Relaxed structures from a DFT study of interstitial N at the 1/2⟨110⟩ 60° dislocation in Al (Fm-3m)

They can include metastable forms and reference structures, such as a clean host or a free molecule. Learned potentials proposed many of the starting structures, and made any amorphous part.

The defect in the dipole's cell (Al630N), relaxed in PBEsol with the first 429 atoms held:
631
Lattice="43.3893 0 -0.7098 1.2841 27.7781 0.7352 0 0 8.5178" pbc="T T T"
Al 42.283 10.453 -0.291
Al 39.009 12.646 -0.262
Al 24.313 5.518 -0.17
Al 40.767 8.048 -0.192
Al 37.442 10.248 -0.186
Al 37.671 3.33 -0.068
Al 29.294 5.449 -0.14
Al 34.268 5.519 -0.109
Al 39.254 5.678 -0.104
Al 26.018 7.792 -0.125
Al 30.944 7.769 -0.119
Al 21.109 7.94 -0.125
Al 35.867 7.873 -0.133
Al 27.684 10.086 -0.096
Al 32.569 10.109 -0.125
Al 22.811 10.21 -0.08
Al 41.154 1.187 -0.003
Al 42.734 3.523 -0.03
Al 2.209 8.272 0.344
Al 3.698 10.674 0.251
Al 0.896 5.864 0.652
Al 2.873 1.386 0.794
Al 4.491 3.717 0.83
Al 44.328 24.488 0.819
Al 40.845 26.63 0.753
Al 41.233 19.77 0.943
Al 42.745 22.14 0.854
Al 8.019 1.49 0.991
Al 42.991 15.171 1.014
Al 39.718 17.365 1.043
Al 18.273 1.177 1.109
Al 13.153 1.408 1.09
Al 9.747 3.768 1.118
Al 6.125 5.994 1.135
Al 41.42 12.756 1.096
Al 38.171 14.949 1.142
Al 20.053 3.373 1.179
Al 14.944 3.61 1.175
Al 21.814 5.596 1.242
Al 43.195 8.152 1.166
Al 39.868 10.345 1.187
Al 36.594 12.546 1.214
Al 35.153 3.246 1.332
Al 26.805 5.466 1.262
Al 31.78 5.468 1.298
Al 36.758 5.592 1.316
Al 16.768 5.804 1.251
Al 41.759 5.77 1.322
Al 11.492 6.012 1.274
Al 28.48 7.762 1.299
Al 33.406 7.808 1.298
Al 23.559 7.853 1.292
Al 18.676 8.045 1.302
Al 38.322 7.954 1.264
Al 13.914 8.303 1.338
Al 25.244 10.131 1.331
Al 30.127 10.079 1.312
Al 35.008 10.167 1.269
Al 38.609 1.086 1.392
Al 40.196 3.424 1.367
Al 9.278 8.399 1.398
Al 20.391 10.314 1.353
Al 15.6 10.571 1.396
Al 22.07 12.585 1.393
Al 17.28 12.84 1.433
Al 10.841 10.766 1.463
Al 12.485 13.056 1.479
Al 18.94 15.113 1.468
Al 14.131 15.335 1.505
Al 9.285 15.421 1.545
Al 15.8 17.611 1.541
Al 2.543 26.828 1.519
Al 4.59 8.361 1.597
Al 6.091 10.733 1.584
Al 7.673 13.087 1.55
Al 4.438 15.35 1.617
Al 1.169 17.57 1.647
Al 6.042 17.709 1.586
Al 10.927 17.733 1.557
Al 2.744 19.945 1.594
Al 17.502 19.881 1.586
Al 12.593 20.028 1.586
Al 7.667 20.05 1.58
Al 4.342 22.299 1.57
Al 14.298 22.302 1.631
Al 9.317 22.37 1.6
Al 5.97 24.639 1.578
Al 7.621 26.969 1.622
Al 2.851 12.971 1.67
Al 16.026 24.549 1.694
Al 10.992 24.67 1.651
Al 12.698 26.944 1.728
Al 1.298 10.569 1.763
Al 17.784 26.762 1.766
Al 1.9 3.621 2.147
Al 0.314 1.288 2.159
Al 3.465 5.945 2.217
Al 41.802 24.394 2.223
Al 43.389 26.731 2.198
Al 5.437 1.463 2.298
Al 43.678 19.864 2.326
Al 7.12 3.751 2.441
Al 43.83 12.869 2.449
Al 42.132 17.473 2.403
Al 15.714 1.298 2.523
Al 10.59 1.477 2.476
Al 42.283 10.453 2.548
Al 40.58 15.061 2.495
Al 17.508 3.488 2.596
Al 12.357 3.721 2.583
Al 40.767 8.048 2.648
Al 39.009 12.646 2.577
Al 29.294 5.449 2.7
Al 24.312 5.518 2.669
Al 34.268 5.519 2.73
Al 19.304 5.694 2.663
Al 39.254 5.678 2.736
Al 14.176 5.92 2.684
Al 8.78 6.023 2.666
Al 26.018 7.792 2.714
Al 30.943 7.769 2.72
Al 21.109 7.94 2.714
Al 35.867 7.873 2.706
Al 16.274 8.166 2.736
Al 27.684 10.086 2.743
Al 32.569 10.109 2.714
Al 37.442 10.248 2.653
Al 41.154 1.187 2.837
Al 37.671 3.33 2.771
Al 42.734 3.523 2.809
Al 11.592 8.408 2.785
Al 22.811 10.21 2.76
Al 17.988 10.436 2.791
Al 13.221 10.698 2.846
Al 19.672 12.708 2.832
Al 6.946 8.365 2.88
Al 8.466 10.761 2.934
Al 14.886 12.964 2.875
Al 10.078 13.096 2.929
Al 16.541 15.235 2.907
Al 11.711 15.399 2.942
Al 18.22 17.507 2.947
Al 5.264 13.044 3.023
Al 6.861 15.402 2.995
Al 3.602 17.651 3.031
Al 8.484 17.739 2.988
Al 13.367 17.689 2.969
Al 5.204 20.01 3.003
Al 15.051 19.967 3.008
Al 10.131 20.057 3.002
Al 1.852 22.226 2.984
Al 6.83 22.35 3.002
Al 11.806 22.353 3.037
Al 3.457 24.572 2.968
Al 8.481 24.676 3.034
Al 5.082 26.911 2.983
Al 3.698 10.674 3.091
Al 2.017 15.271 3.087
Al 16.796 22.224 3.058
Al 13.506 24.626 3.097
Al 10.161 26.978 3.105
Al 2.209 8.272 3.184
Al 15.237 26.868 3.173
Al 0.896 5.864 3.491
Al 2.873 1.386 3.633
Al 40.845 26.63 3.592
Al 4.491 3.717 3.669
Al 42.745 22.14 3.694
Al 44.328 24.488 3.658
Al 8.019 1.49 3.83
Al 41.233 19.77 3.782
Al 18.273 1.177 3.948
Al 13.153 1.408 3.929
Al 41.42 12.756 3.935
Al 42.991 15.171 3.853
Al 39.718 17.365 3.882
Al 20.053 3.373 4.018
Al 14.944 3.61 4.014
Al 9.747 3.768 3.958
Al 6.125 5.994 3.974
Al 43.195 8.152 4.005
Al 39.868 10.345 4.027
Al 38.171 14.949 3.981
Al 26.805 5.466 4.102
Al 31.78 5.468 4.137
Al 21.814 5.596 4.082
Al 16.768 5.804 4.09
Al 11.492 6.012 4.114
Al 28.48 7.762 4.138
Al 33.406 7.808 4.137
Al 23.559 7.853 4.131
Al 18.676 8.045 4.142
Al 38.322 7.954 4.104
Al 35.008 10.167 4.108
Al 36.594 12.546 4.053
Al 38.609 1.086 4.231
Al 35.153 3.246 4.171
Al 40.196 3.424 4.206
Al 36.758 5.592 4.155
Al 41.759 5.77 4.161
Al 13.914 8.303 4.177
Al 9.278 8.399 4.238
Al 25.244 10.131 4.17
Al 30.127 10.079 4.152
Al 20.391 10.314 4.192
Al 15.6 10.571 4.235
Al 22.07 12.585 4.233
Al 10.841 10.766 4.302
Al 17.28 12.84 4.272
Al 12.485 13.056 4.318
Al 18.94 15.113 4.308
Al 14.131 15.335 4.344
Al 4.59 8.361 4.436
Al 6.091 10.733 4.423
Al 7.673 13.087 4.389
Al 9.285 15.421 4.384
Al 15.8 17.611 4.38
Al 6.042 17.709 4.425
Al 10.927 17.733 4.397
Al 2.744 19.945 4.433
Al 17.502 19.881 4.426
Al 12.593 20.028 4.425
Al 7.667 20.05 4.419
Al 4.342 22.299 4.409
Al 9.317 22.37 4.44
Al 5.97 24.639 4.417
Al 2.543 26.828 4.358
Al 2.851 12.971 4.509
Al 4.438 15.35 4.456
Al 1.169 17.57 4.487
Al 14.298 22.302 4.47
Al 16.026 24.549 4.533
Al 10.992 24.67 4.49
Al 7.621 26.969 4.461
Al 1.298 10.569 4.602
Al 17.784 26.762 4.605
Al 12.698 26.944 4.567
Al 0.314 1.288 4.998
Al 1.9 3.621 4.986
Al 43.389 26.731 5.037
Al 5.437 1.463 5.137
Al 3.465 5.945 5.056
Al 41.802 24.394 5.062
Al 42.132 17.473 5.243
Al 43.678 19.864 5.165
Al 10.59 1.477 5.316
Al 7.12 3.751 5.281
Al 43.83 12.869 5.289
Al 40.58 15.061 5.334
Al 15.714 1.298 5.362
Al 17.508 3.488 5.436
Al 12.357 3.721 5.422
Al 42.283 10.453 5.387
Al 39.009 12.646 5.417
Al 29.294 5.449 5.539
Al 24.312 5.518 5.508
Al 19.304 5.694 5.502
Al 14.176 5.92 5.523
Al 8.78 6.023 5.506
Al 35.867 7.873 5.545
Al 40.767 8.048 5.487
Al 37.442 10.248 5.493
Al 37.671 3.33 5.61
Al 42.734 3.523 5.648
Al 34.268 5.519 5.57
Al 39.254 5.678 5.575
Al 26.018 7.792 5.553
Al 30.944 7.769 5.56
Al 21.109 7.94 5.553
Al 16.274 8.166 5.576
Al 11.592 8.408 5.624
Al 27.684 10.086 5.582
Al 32.569 10.109 5.554
Al 22.811 10.21 5.599
Al 17.988 10.436 5.63
Al 41.154 1.187 5.676
Al 6.946 8.365 5.72
Al 13.221 10.698 5.685
Al 19.672 12.708 5.671
Al 14.886 12.964 5.714
Al 16.541 15.235 5.746
Al 8.466 10.761 5.773
Al 10.078 13.096 5.768
Al 6.861 15.402 5.835
Al 11.711 15.399 5.781
Al 18.22 17.507 5.787
Al 8.484 17.739 5.827
Al 13.367 17.689 5.809
Al 5.204 20.01 5.842
Al 15.051 19.967 5.847
Al 10.131 20.057 5.841
Al 1.852 22.226 5.823
Al 6.83 22.35 5.841
Al 3.457 24.572 5.807
Al 5.082 26.911 5.823
Al 3.698 10.674 5.93
Al 5.264 13.044 5.863
Al 2.017 15.271 5.926
Al 3.602 17.651 5.871
Al 16.796 22.224 5.897
Al 11.806 22.353 5.877
Al 13.506 24.626 5.936
Al 8.481 24.676 5.873
Al 10.161 26.978 5.945
Al 2.209 8.272 6.023
Al 15.237 26.868 6.012
Al 0.896 5.864 6.33
Al 40.845 26.63 6.432
Al 2.873 1.386 6.472
Al 4.491 3.717 6.508
Al 42.745 22.14 6.533
Al 44.328 24.488 6.497
Al 41.233 19.77 6.622
Al 8.019 1.49 6.669
Al 42.991 15.171 6.692
Al 39.718 17.365 6.722
Al 18.273 1.177 6.787
Al 13.153 1.408 6.769
Al 9.747 3.768 6.797
Al 6.125 5.994 6.814
Al 43.195 8.152 6.845
Al 41.42 12.756 6.775
Al 38.171 14.949 6.82
Al 20.053 3.373 6.858
Al 14.944 3.61 6.853
Al 26.805 5.466 6.941
Al 21.814 5.596 6.921
Al 16.768 5.804 6.929
Al 38.322 7.954 6.943
Al 35.008 10.167 6.948
Al 39.868 10.345 6.866
Al 36.594 12.546 6.893
Al 35.153 3.246 7.01
Al 40.196 3.424 7.046
Al 31.78 5.468 6.976
Al 36.758 5.592 6.995
Al 41.759 5.77 7
Al 11.493 6.012 6.953
Al 28.48 7.762 6.977
Al 33.406 7.808 6.976
Al 23.559 7.853 6.971
Al 18.676 8.045 6.981
Al 13.914 8.303 7.016
Al 25.244 10.131 7.01
Al 30.127 10.079 6.991
Al 20.391 10.314 7.032
Al 38.609 1.086 7.071
Al 9.278 8.399 7.077
Al 15.6 10.571 7.074
Al 10.841 10.766 7.142
Al 22.07 12.585 7.072
Al 17.28 12.84 7.112
Al 18.94 15.113 7.147
Al 7.673 13.087 7.228
Al 12.485 13.056 7.157
Al 14.131 15.335 7.183
Al 9.285 15.421 7.223
Al 15.8 17.611 7.219
Al 10.927 17.733 7.236
Al 4.342 22.299 7.248
Al 2.543 26.828 7.197
Al 4.59 8.361 7.275
Al 6.091 10.733 7.262
Al 2.851 12.971 7.348
Al 4.438 15.35 7.295
Al 1.169 17.57 7.326
Al 6.042 17.709 7.265
Al 2.744 19.945 7.273
Al 17.502 19.881 7.265
Al 12.593 20.028 7.264
Al 7.667 20.05 7.258
Al 14.298 22.302 7.31
Al 9.317 22.37 7.279
Al 5.97 24.639 7.256
Al 10.992 24.67 7.33
Al 7.621 26.969 7.301
Al 1.298 10.569 7.442
Al 16.026 24.549 7.372
Al 17.784 26.762 7.445
Al 12.698 26.944 7.406
Al 0.314 1.288 7.838
Al 1.9 3.621 7.826
Al 3.465 5.945 7.895
Al 41.802 24.394 7.901
Al 43.389 26.731 7.876
Al 5.437 1.463 7.977
Al 43.678 19.864 8.005
Al 7.12 3.751 8.12
Al 43.83 12.869 8.128
Al 42.132 17.473 8.082
Al 15.714 1.298 8.202
Al 10.59 1.477 8.155
Al 40.58 15.061 8.174
Al 17.508 3.488 8.275
Al 12.357 3.721 8.262
Al 19.304 5.694 8.341
Al 8.78 6.023 8.345
Al 14.176 5.92 8.362
Al 16.274 8.166 8.415
Al 11.592 8.408 8.464
Al 17.988 10.436 8.47
Al 13.221 10.698 8.524
Al 19.672 12.708 8.511
Al 6.946 8.365 8.559
Al 8.466 10.761 8.613
Al 14.886 12.964 8.553
Al 10.078 13.096 8.607
Al 16.541 15.235 8.586
Al 11.711 15.399 8.621
Al 18.22 17.507 8.626
Al 13.367 17.689 8.648
Al 3.457 24.572 8.647
Al 5.264 13.044 8.702
Al 6.861 15.402 8.674
Al 3.602 17.651 8.71
Al 8.484 17.739 8.667
Al 5.204 20.01 8.681
Al 15.051 19.967 8.687
Al 10.131 20.057 8.68
Al 1.852 22.226 8.663
Al 16.796 22.224 8.737
Al 6.83 22.35 8.681
Al 11.806 22.353 8.716
Al 8.481 24.676 8.713
Al 5.082 26.911 8.662
Al 2.017 15.271 8.766
Al 13.506 24.626 8.776
Al 10.161 26.978 8.784
Al 15.237 26.868 8.852
Al 25.923 0.863 -0.267
Al 20.832 1.057 -0.306
Al 27.621 3.141 -0.183
Al 22.59 3.267 -0.232
Al 34.174 12.471 -0.16
Al 30.992 0.85 -0.141
Al 36.072 0.997 -0.051
Al 32.635 3.181 -0.109
Al 29.327 12.396 -0.086
Al 30.933 14.741 -0.101
Al 24.479 12.481 -0.045
Al 26.122 14.754 -0.02
Al 29.299 19.399 0.057
Al 24.678 19.516 0.139
Al 27.017 21.766 0.221
Al 28.883 24.031 0.305
Al 23.674 24.211 0.28
Al 25.472 26.399 0.37
Al 30.615 26.304 0.514
Al 32.613 21.829 0.587
Al 34.176 24.126 0.699
Al 35.761 26.45 0.694
Al 37.748 21.952 0.837
Al 39.281 24.297 0.791
Al 23.387 0.94 1.13
Al 36.385 19.553 1.079
Al 28.456 0.822 1.213
Al 25.11 3.185 1.207
Al 34.905 17.148 1.187
Al 33.529 0.911 1.335
Al 30.127 3.141 1.276
Al 31.75 12.419 1.301
Al 33.344 14.779 1.267
Al 30.134 17.045 1.35
Al 26.9 12.414 1.358
Al 28.532 14.707 1.369
Al 23.72 14.849 1.424
Al 31.623 19.438 1.406
Al 25.375 17.106 1.459
Al 20.618 17.382 1.509
Al 27.001 19.364 1.527
Al 22.322 19.655 1.568
Al 29.722 21.778 1.616
Al 24.396 21.903 1.623
Al 19.3 22.131 1.639
Al 26.251 24.095 1.707
Al 21.107 24.337 1.704
Al 28.029 26.33 1.826
Al 22.899 26.525 1.777
Al 31.519 24.007 1.971
Al 33.182 26.352 2.041
Al 38.311 26.538 2.149
Al 35.231 21.873 2.17
Al 36.752 24.211 2.177
Al 40.254 22.045 2.278
Al 38.8 19.664 2.412
Al 20.834 1.057 2.535
Al 37.307 17.254 2.528
Al 25.928 0.853 2.583
Al 22.589 3.267 2.609
Al 35.76 14.851 2.622
Al 34.003 19.449 2.638
Al 30.989 0.843 2.697
Al 27.621 3.141 2.657
Al 32.637 3.181 2.73
Al 34.173 12.469 2.679
Al 30.935 14.731 2.747
Al 32.509 17.084 2.696
Al 36.077 0.999 2.789
Al 29.327 12.394 2.755
Al 24.48 12.48 2.794
Al 26.123 14.752 2.82
Al 27.764 17.034 2.837
Al 21.329 14.979 2.867
Al 23 17.245 2.907
Al 29.301 19.43 2.925
Al 24.678 19.513 2.967
Al 19.928 19.778 3
Al 27.019 21.773 3.011
Al 21.827 22.02 3.053
Al 28.845 24.043 3.135
Al 23.67 24.211 3.125
Al 18.558 24.451 3.122
Al 25.479 26.393 3.221
Al 20.341 26.646 3.192
Al 30.613 26.296 3.346
Al 32.701 21.823 3.399
Al 34.205 24.136 3.532
Al 35.769 26.456 3.532
Al 39.282 24.298 3.632
Al 37.754 21.954 3.68
Al 36.389 19.559 3.918
Al 23.387 0.939 3.97
Al 25.109 3.187 4.046
Al 34.903 17.152 4.028
Al 28.455 0.823 4.054
Al 30.127 3.137 4.115
Al 31.751 12.415 4.141
Al 33.346 14.774 4.108
Al 33.537 0.92 4.173
Al 26.899 12.415 4.198
Al 28.529 14.713 4.208
Al 30.128 17.061 4.199
Al 31.612 19.452 4.246
Al 23.721 14.851 4.264
Al 25.376 17.107 4.298
Al 20.619 17.382 4.35
Al 26.987 19.368 4.347
Al 30.087 21.874 4.281
Al 22.323 19.651 4.405
Al 24.38 21.89 4.463
Al 19.301 22.131 4.478
Al 21.103 24.338 4.545
Al 26.292 24.052 4.566
Al 22.908 26.519 4.619
Al 28.053 26.298 4.688
Al 31.631 24.083 4.806
Al 33.207 26.379 4.884
Al 35.229 21.879 5.015
Al 36.745 24.212 5.017
Al 38.311 26.538 4.99
Al 40.253 22.044 5.119
Al 38.799 19.665 5.252
Al 25.925 0.866 5.414
Al 20.833 1.055 5.373
Al 22.587 3.268 5.446
Al 37.305 17.257 5.368
Al 30.986 0.844 5.537
Al 27.621 3.143 5.497
Al 34.176 12.469 5.52
Al 35.758 14.853 5.463
Al 32.504 17.085 5.532
Al 34.002 19.459 5.469
Al 36.077 0.999 5.628
Al 32.635 3.182 5.569
Al 29.327 12.393 5.592
Al 24.481 12.482 5.633
Al 30.936 14.732 5.585
Al 26.127 14.763 5.659
Al 21.329 14.979 5.707
Al 27.771 17.056 5.672
Al 23.002 17.246 5.746
Al 24.674 19.513 5.808
Al 29.247 19.684 5.768
Al 19.93 19.776 5.839
Al 27.083 21.724 5.873
N 29.047 21.81 5.892
Al 21.821 22.021 5.893
Al 28.957 23.889 5.981
Al 23.685 24.206 5.965
Al 18.557 24.451 5.962
Al 20.341 26.647 6.031
Al 25.489 26.386 6.053
Al 32.682 21.824 6.245
Al 30.596 26.296 6.187
Al 34.19 24.137 6.378
Al 35.767 26.454 6.372
Al 37.746 21.956 6.52
Al 39.282 24.298 6.47
Al 23.385 0.945 6.805
Al 36.382 19.564 6.76
Al 28.461 0.828 6.894
Al 25.109 3.188 6.886
Al 33.345 14.777 6.947
Al 34.9 17.156 6.866
Al 33.535 0.918 7.012
Al 30.129 3.141 6.954
Al 26.899 12.418 7.034
Al 31.75 12.418 6.98
Al 28.53 14.714 7.042
Al 30.118 17.074 7.013
Al 31.622 19.418 7.045
Al 23.72 14.849 7.104
Al 25.376 17.107 7.131
Al 20.619 17.383 7.189
Al 26.978 19.357 7.226
Al 22.325 19.652 7.248
Al 24.385 21.893 7.299
Al 19.301 22.13 7.318
Al 26.312 24.053 7.378
Al 21.103 24.338 7.383
Al 30.123 21.778 7.485
Al 28.041 26.321 7.498
Al 22.909 26.519 7.451
Al 31.584 24.075 7.647
Al 33.203 26.375 7.721
Al 38.31 26.537 7.829
Al 35.199 21.882 7.859
Al 36.742 24.208 7.859
Al 40.255 22.044 7.958
Al 38.798 19.665 8.091
Al 37.304 17.255 8.205
Al 35.759 14.851 8.301
Al 33.985 19.466 8.319
Al 32.505 17.086 8.372
Al 21.329 14.979 8.546
Al 27.759 17.028 8.519
Al 23.002 17.246 8.583
Al 19.929 19.777 8.678
Al 21.828 22.021 8.731
Al 18.558 24.451 8.8
Al 20.342 26.646 8.87
